Relaxed surfaces of Zr2Zn2In (P4/mbm)

Miller indices refer to the conventional cell with roughly a = 7.6 Å, c = 3.3 Å. A slab's termination, or an adsorbate's site, needn't be the most stable one. Unless it was free, the lattice is the bulk crystal's, which may come from another functional.

A (211) slab (20 In, 40 Zn and 40 Zr atoms), relaxed in r2SCAN:
100
Lattice="10.9954 0 0 3.3226 14.3973 0 0 0 26.9834" pbc="T T F"
In 0.003 -0.001 7.771
Zn 3.585 2.855 8.196
Zn 11.032 4.474 8.224
Zn 10.86 9.904 8.225
Zr 13.107 11.433 8.325
Zn 6.969 11.741 8.448
Zr 3.042 0.026 8.466
Zn 8.534 4.932 8.45
In 6.053 1.017 8.632
Zr 5.918 4.201 8.552
In 2.292 8.326 8.724
Zr 10.236 7.159 8.838
Zr 5.113 9.595 8.838
Zn 11.784 13.926 8.809
Zr 8.989 2.228 8.983
Zr 9.563 12.177 8.985
Zn 4.799 6.834 9.064
Zn 4.603 12.34 9.14
Zr 2.518 5.16 9.28
In 1.066 2.235 9.73
In 8.237 9.4 9.765
Zr 7.204 6.468 10.41
Zn 11.744 12.123 10.623
Zn 8.071 13.831 10.589
Zr 13.898 13.841 10.847
Zr 10.17 4.597 10.905
Zn 11.975 6.755 10.933
Zr 4.039 2.205 10.956
Zn 4.795 4.999 10.965
Zr 11.257 9.463 10.992
In 3.273 10.596 11.137
Zn 5.612 14.307 11.097
In 7.159 3.396 11.249
Zr 6.347 11.573 11.232
Zn 5.867 8.856 11.291
Zr 7.387 0.179 11.513
Zn 9.568 7.336 11.552
Zr 3.501 7.404 11.588
Zn 9.617 2.006 11.651
In 9.333 11.733 12.218
In 2.267 4.537 12.353
Zr 1.079 1.628 12.903
Zn 5.888 7.091 12.987
Zn 5.842 1.812 13.174
Zr 7.979 8.991 13.151
Zn 13.032 9.073 13.225
Zr 12.336 11.861 13.31
Zr 7.392 14.093 13.316
Zn 9.647 0.202 13.394
In 8.304 5.711 13.457
In 4.393 12.897 13.526
Zn 10.722 4.009 13.59
Zr 5.304 4.515 13.667
Zr 11.357 6.748 13.673
Zn 3.532 2.399 13.81
Zn 10.66 9.535 13.758
Zr 4.718 9.618 13.832
Zn 6.808 11.517 13.996
Zr 8.295 2.583 14.08
In 10.43 14.071 14.631
In 3.364 6.875 14.765
Zn 10.752 2.205 15.333
Zr 9.196 11.205 15.395
Zn 3.129 11.273 15.432
Zr 1.987 4.032 15.471
In 2.216 0.815 15.734
Zn 6.829 9.752 15.693
Zr 6.349 7.035 15.751
In 9.424 8.013 15.847
Zn 7.084 4.301 15.886
Zr 5.335 2.006 16.028
Zr 12.435 9.145 15.992
Zn 7.902 13.609 16.018
Zr 9.794 4.767 16.136
Zn 11.717 11.853 16.051
Zr 13.522 14.011 16.078
Zn 4.626 4.777 16.395
Zn 11.948 6.485 16.36
Zr 5.493 12.14 16.573
In 4.46 9.209 17.218
In 8.308 1.976 17.254
Zr 10.179 13.449 17.703
Zn 8.094 6.269 17.843
Zn 7.897 11.774 17.92
Zr 11.38 1.983 18.001
Zr 3.134 6.431 17.998
Zr 7.584 9.014 18.146
Zr 13.456 11.449 18.145
Zn 11.908 4.682 18.174
In 10.405 10.283 18.26
Zr 3.456 0.01 18.432
In 3.321 3.194 18.351
Zr 6.332 4.185 18.517
Zn 5.728 6.867 18.535
Zn 4.163 13.676 18.533
Zr 10.585 7.175 18.658
Zn 5.789 1.356 18.787
Zn 12.832 8.704 18.758
Zn 12.66 14.134 18.759
In 9.371 4.212 19.212

A (201) slab (10 In, 20 Zn and 20 Zr atoms), relaxed in r2SCAN:
50
Lattice="7.373 0 0 0 10.1525 0 0 0 26.3402" pbc="T T F"
Zn 4.609 3.348 7.507
Zn 6.45 8.425 7.507
Zr 4.81 0.433 7.964
Zr 6.249 5.51 7.964
Zn 2.578 1.887 8.07
In 7.268 2.538 8.14
Zn 1.108 6.963 8.07
In 3.791 7.614 8.14
Zr 2.314 4.583 8.562
Zr 1.373 9.659 8.562
Zn 6.54 0.431 10.041
Zn 4.519 5.508 10.041
Zr 4.796 2.58 10.253
Zr 6.264 7.656 10.253
In 7.332 4.684 10.692
In 3.728 9.76 10.692
Zr 1.442 1.824 10.935
Zr 2.245 6.9 10.935
Zn 2.778 4.188 11.267
Zn 0.909 9.264 11.267
Zn 6.488 2.715 12.51
Zn 4.572 7.791 12.51
Zr 4.949 5.049 12.799
Zr 6.11 10.125 12.799
In 3.686 2.121 13.17
In 0 7.197 13.17
Zr 1.263 4.269 13.541
Zr 2.424 9.345 13.541
Zn 0.885 1.526 13.831
Zn 2.801 6.603 13.831
Zn 4.595 0.054 15.073
Zn 6.464 5.13 15.073
Zr 5.931 2.418 15.405
Zr 5.128 7.494 15.405
In 3.645 4.634 15.649
In 0.041 9.71 15.649
Zr 2.577 1.661 16.087
Zr 1.109 6.738 16.087
Zn 0.833 3.81 16.3
Zn 2.854 8.886 16.3
Zr 6 4.735 17.778
Zr 5.059 9.811 17.778
In 0.105 1.704 18.2
In 3.582 6.78 18.2
Zn 4.795 2.355 18.27
Zn 6.265 7.431 18.27
Zr 2.563 3.808 18.376
Zr 1.124 8.884 18.376
Zn 2.764 0.893 18.833
Zn 0.923 5.969 18.833

A (111) slab (16 In, 32 Zn and 32 Zr atoms), relaxed in r2SCAN:
80
Lattice="8.1571 0 0 5.1713 16.0387 0 0 0 26.5999" pbc="T T F"
Zn 4.057 1.668 7.444
Zn 7.613 15.703 7.362
Zr 1.415 2.096 8.214
Zn 7.364 4.147 8.151
Zr 8.166 10.169 8.253
Zn 5.787 12.075 8.292
In 6.618 1.152 8.818
Zr 7.404 6.85 8.846
In 8.53 13.216 8.833
In 5.248 9.189 8.905
Zr 11.246 11.486 8.886
Zr 4.769 3.715 9.047
In 1.946 5.232 8.964
Zr 5.731 14.782 9.064
Zn 11.046 14.398 9.285
Zn 4.473 6.585 9.515
Zr 10.406 8.337 9.692
Zr 3.759 0.194 9.895
Zn 2.698 2.785 10.612
Zn 7.759 8.871 10.613
Zn 1.121 0.865 10.698
Zr 8.1 3.363 10.743
Zn 9.336 10.771 10.652
Zn 6.166 5.307 10.808
Zn 4.429 13.038 10.759
Zr 6.658 11.431 10.906
In 8.651 6.461 11.733
Zr 12.212 15.714 11.717
In 5.227 2.357 11.85
Zr 3.505 5.096 11.838
In 3.683 10.391 11.807
Zr 9.98 13.143 11.813
In 7.09 14.505 11.918
Zr 5.638 7.815 11.952
Zn 2.887 7.767 12.447
Zn 9.561 15.778 12.562
Zr 2.375 1.467 13.132
Zr 8.932 9.475 13.11
Zn 7.724 2.054 13.195
Zn 9.377 4.042 13.173
Zn 6.137 10.18 13.427
Zn 7.79 12.169 13.405
Zr 6.582 4.747 13.49
Zr 4.982 12.755 13.468
Zn 11.124 14.484 14.038
Zn 4.469 6.455 14.153
Zr 9.876 6.407 14.647
In 5.438 15.756 14.682
Zr 5.534 1.08 14.787
In 3.674 3.831 14.793
Zr 3.852 9.126 14.762
In 10.287 11.865 14.75
In 6.863 7.762 14.867
Zr 8.473 14.548 14.883
Zr 8.856 2.792 15.694
Zn 2.927 1.184 15.841
Zn 9.348 8.915 15.792
Zn 6.178 3.451 15.948
Zr 7.414 10.859 15.857
Zn 6.236 13.357 15.902
Zn 7.755 5.352 15.987
Zn 4.658 11.437 15.988
Zr 11.755 14.029 16.705
Zr 5.108 5.886 16.908
Zn 2.884 7.638 17.085
Zn 9.639 15.863 17.315
Zr 6.797 15.479 17.536
In 5.411 8.99 17.636
Zr 10.745 10.507 17.553
Zr 4.268 2.737 17.714
In 2.109 5.034 17.695
In 6.984 1.006 17.767
Zr 8.11 7.372 17.754
In 8.895 13.07 17.782
Zn 1.569 2.148 18.308
Zr 7.348 4.053 18.347
Zn 8.15 10.075 18.449
Zr 5.942 12.127 18.386
Zn 11.457 12.554 19.156
Zn 4.915 14.559 19.238

A (001) slab (6 In, 12 Zn and 12 Zr atoms), relaxed in r2SCAN with the first 10 atoms held:
30
Lattice="7.373 0 0 0 7.373 0 0 0 23.7242" pbc="T T F"
In 0 0 10.99
Zn 4.561 0.875 10.99
Zn 0.875 2.812 10.99
In 3.686 3.686 10.99
Zn 6.498 4.561 10.99
Zn 2.812 6.498 10.99
Zr 2.379 1.308 12.735
Zr 6.065 2.379 12.735
Zr 1.308 4.994 12.735
Zr 4.994 6.065 12.735
Zn 4.59 0.904 7.454
Zn 0.904 2.783 7.454
Zn 6.469 4.59 7.454
Zn 2.783 6.469 7.454
In 0 0 7.741
In 3.686 3.686 7.741
Zr 2.418 1.269 9.192
Zr 6.104 2.418 9.192
Zr 1.269 4.955 9.192
Zr 4.955 6.104 9.192
Zn 4.574 0.887 14.491
Zn 0.887 2.799 14.491
Zn 6.486 4.574 14.491
Zn 2.799 6.486 14.491
In 0 0 14.581
In 3.686 3.686 14.581
Zr 2.41 1.276 16.106
Zr 6.097 2.41 16.106
Zr 1.276 4.963 16.106
Zr 4.963 6.097 16.106

A (111) slab (8 In, 16 Zn and 16 Zr atoms), relaxed in r2SCAN with the first 16 atoms held:
40
Lattice="8.1571 0 0 1.4929 8.0194 0 0 0 26.1789" pbc="T T F"
Zr 4.736 0.546 10.821
Zn 4.123 6.816 11.088
In 1.839 1.528 11.85
Zr 3.768 4.115 11.85
In 6.664 5.538 11.85
Zr 1.403 6.961 11.85
Zn 1.048 4.261 12.612
Zr 7.1 2.511 12.879
Zn 4.38 1.86 13.3
Zn 7.455 7.976 13.3
Zr 4.736 7.325 13.721
Zn 2.63 5.575 13.988
In 0.346 0.288 14.75
Zr 2.275 2.875 14.75
In 5.171 4.297 14.75
Zr 8.068 5.72 14.75
Zn 0.731 2.299 7.412
Zn 7.219 4.308 7.412
Zr 6.261 1.814 8.112
Zn 5.509 7.968 8.097
In 3.301 2.779 8.917
In 8.161 6.747 8.917
Zr 1.441 0.211 9.002
Zr 5.296 5.388 9.002
Zn 2.547 5.506 9.532
Zr 8.582 3.742 9.908
Zn 7.487 1.194 10.458
Zn 5.876 3.133 10.458
Zn 7.716 3.023 15.604
Zr 5.595 1.26 15.785
Zn 2.857 0.622 16.13
Zn 5.959 6.704 16.13
Zr 3.28 6.115 16.732
Zn 1.116 4.317 17.044
Zr 0.787 1.475 17.632
Zr 6.42 4.513 17.632
In 3.613 3.087 17.72
In 8.521 6.997 17.72
Zr 4.159 0.067 18.396
Zn 6.364 1.899 18.438
